Relaxed surfaces of ZnCu2GeSe4 (I-42m)

Miller indices refer to the conventional cell with roughly a = 5.6 Å, c = 11.1 Å. A slab's termination, or an adsorbate's site, needn't be the most stable one. Unless it was free, the lattice is the bulk crystal's, which may come from another functional.

A (101) slab with S added as an adsorbate (8 Cu, 4 Ge, 1 S, 16 Se and 4 Zn atoms), relaxed in r2SCAN with the first 21 atoms held:
33
Lattice="5.5795 0 0 0 12.5021 0 0 0 24.1261" pbc="T T F"
Se 4.464 4.347 6.229
Se 1.579 10.591 6.506
Zn 0.124 12.185 7.291
Cu 2.944 3.243 7.451
Se 1.413 6.822 7.523
Cu 0.379 8.884 7.645
Se 3.772 0.869 7.717
Ge 5.484 5.117 8.154
Ge 2.844 11.209 8.475
Se 1.207 3.154 8.939
Se 4.125 9.243 9.001
Cu 5.473 1.165 9.436
Cu 2.589 7.416 9.484
Se 4.184 5.733 10.134
Se 1.314 11.911 10.238
Zn 2.741 3.863 10.694
Zn 5.531 9.91 10.932
Se 4.104 1.862 11.388
Se 1.394 8.04 11.492
Cu 5.379 6.357 12.142
Cu 2.683 0.106 12.19
Se 1.286 4.495 12.672
Se 4.094 10.669 12.671
Ge 5.508 2.593 13.215
Ge 2.786 8.771 13.364
Se 1.015 0.555 13.825
Cu 3.133 4.899 14.052
Se 4.163 6.989 14.119
Cu 5.34 11.12 14.704
Zn 3.076 0.9 15.009
Se 4.183 3.043 15.145
Se 1.773 9.941 15.388
S 3.461 11.377 16.03

A (101) slab with S added as an adsorbate (8 Cu, 4 Ge, 1 S, 16 Se and 4 Zn atoms), relaxed in r2SCAN with the first 21 atoms held:
33
Lattice="5.5795 0 0 0 12.5021 0 0 0 24.1261" pbc="T T F"
Se 4.464 4.347 6.229
Se 1.579 10.591 6.506
Zn 0.124 12.185 7.291
Cu 2.944 3.243 7.451
Se 1.413 6.822 7.523
Cu 0.379 8.884 7.645
Se 3.772 0.869 7.717
Ge 5.484 5.117 8.154
Ge 2.844 11.209 8.475
Se 1.207 3.154 8.939
Se 4.125 9.243 9.001
Cu 5.473 1.165 9.436
Cu 2.589 7.416 9.484
Se 4.184 5.733 10.134
Se 1.314 11.911 10.238
Zn 2.741 3.863 10.694
Zn 5.531 9.91 10.932
Se 4.104 1.862 11.388
Se 1.394 8.04 11.492
Cu 5.379 6.357 12.142
Cu 2.683 0.106 12.19
Se 1.286 4.49 12.649
Se 4.008 10.62 12.666
Ge 5.555 2.564 13.197
Ge 2.728 8.705 13.443
Se 0.951 0.467 13.718
Cu 3.063 4.842 14.103
Se 4.149 6.912 14.13
Cu 0.099 10.711 14.222
Se 4.379 3.191 15.23
Zn 2.767 12.268 15.152
Se 1.865 9.913 15.42
S 4.055 1.205 16.257

A (101) slab (8 Cu, 4 Ge, 16 Se and 4 Zn atoms), relaxed in r2SCAN with the first 21 atoms held:
32
Lattice="5.5795 0 0 0 12.5021 0 0 0 24.1261" pbc="T T F"
Se 4.464 4.347 6.229
Se 1.579 10.591 6.506
Zn 0.124 12.185 7.291
Cu 2.944 3.243 7.451
Se 1.413 6.822 7.523
Cu 0.379 8.884 7.645
Se 3.772 0.869 7.717
Ge 5.484 5.117 8.154
Ge 2.844 11.209 8.475
Se 1.207 3.154 8.939
Se 4.125 9.243 9.001
Cu 5.473 1.165 9.436
Cu 2.589 7.416 9.484
Se 4.184 5.733 10.134
Se 1.314 11.911 10.238
Zn 2.741 3.863 10.694
Zn 5.531 9.91 10.932
Se 4.104 1.862 11.388
Se 1.394 8.04 11.492
Cu 5.379 6.357 12.142
Cu 2.683 0.106 12.19
Se 1.336 4.529 12.627
Se 3.996 10.622 12.686
Ge 0.05 2.566 13.149
Ge 2.691 8.661 13.473
Se 0.985 0.407 13.908
Cu 3.178 4.9 13.973
Se 4.205 6.96 14.104
Cu 0.148 10.525 14.177
Zn 2.912 1.594 14.342
Se 4.368 3.188 15.118
Se 1.671 9.426 15.398

A (101) slab (8 Cu, 4 Ge, 16 Se and 4 Zn atoms), relaxed in HSE06+D4 with the first 21 atoms held:
32
Lattice="5.5795 0 0 0 12.5021 0 0 0 24.1261" pbc="T T F"
Se 4.464 4.347 6.229
Se 1.579 10.591 6.506
Zn 0.124 12.185 7.291
Cu 2.944 3.243 7.451
Se 1.413 6.822 7.523
Cu 0.379 8.884 7.645
Se 3.772 0.869 7.717
Ge 5.484 5.117 8.154
Ge 2.844 11.209 8.475
Se 1.207 3.154 8.939
Se 4.125 9.243 9.001
Cu 5.473 1.165 9.436
Cu 2.589 7.416 9.484
Se 4.184 5.733 10.134
Se 1.314 11.911 10.238
Zn 2.741 3.863 10.694
Zn 5.531 9.91 10.932
Se 4.104 1.862 11.388
Se 1.394 8.04 11.492
Cu 5.379 6.357 12.142
Cu 2.683 0.106 12.19
Se 1.315 4.48 12.608
Se 3.964 10.614 12.645
Ge 0.02 2.569 13.109
Ge 2.678 8.672 13.433
Se 0.978 0.489 13.872
Cu 3.149 4.924 13.974
Se 4.184 6.998 14.081
Cu 0.045 10.401 14.182
Zn 2.856 1.709 14.378
Se 4.422 3.216 15.092
Se 1.706 9.462 15.361

A (101) slab with S added as an adsorbate (8 Cu, 4 Ge, 1 S, 16 Se and 4 Zn atoms), relaxed in HSE06+D4 with the first 21 atoms held:
33
Lattice="5.5795 0 0 0 12.5021 0 0 0 24.1261" pbc="T T F"
Se 4.464 4.347 6.229
Se 1.579 10.591 6.506
Zn 0.124 12.185 7.291
Cu 2.944 3.243 7.451
Se 1.413 6.822 7.523
Cu 0.379 8.884 7.645
Se 3.772 0.869 7.717
Ge 5.484 5.117 8.154
Ge 2.844 11.209 8.475
Se 1.207 3.154 8.939
Se 4.125 9.243 9.001
Cu 5.473 1.165 9.436
Cu 2.589 7.416 9.484
Se 4.184 5.733 10.134
Se 1.314 11.911 10.238
Zn 2.741 3.863 10.694
Zn 5.531 9.91 10.932
Se 4.104 1.862 11.388
Se 1.394 8.04 11.492
Cu 5.379 6.357 12.142
Cu 2.683 0.106 12.19
Se 4.065 10.659 12.625
Se 1.258 4.458 12.65
Ge 5.491 2.586 13.186
Ge 2.795 8.766 13.303
Se 0.974 0.553 13.782
Cu 3.098 4.925 14.046
Se 4.152 7.035 14.114
Cu 5.316 11.094 14.64
Zn 3.039 0.896 14.948
Se 4.175 3.026 15.099
Se 1.771 9.898 15.292
S 3.383 11.339 15.952
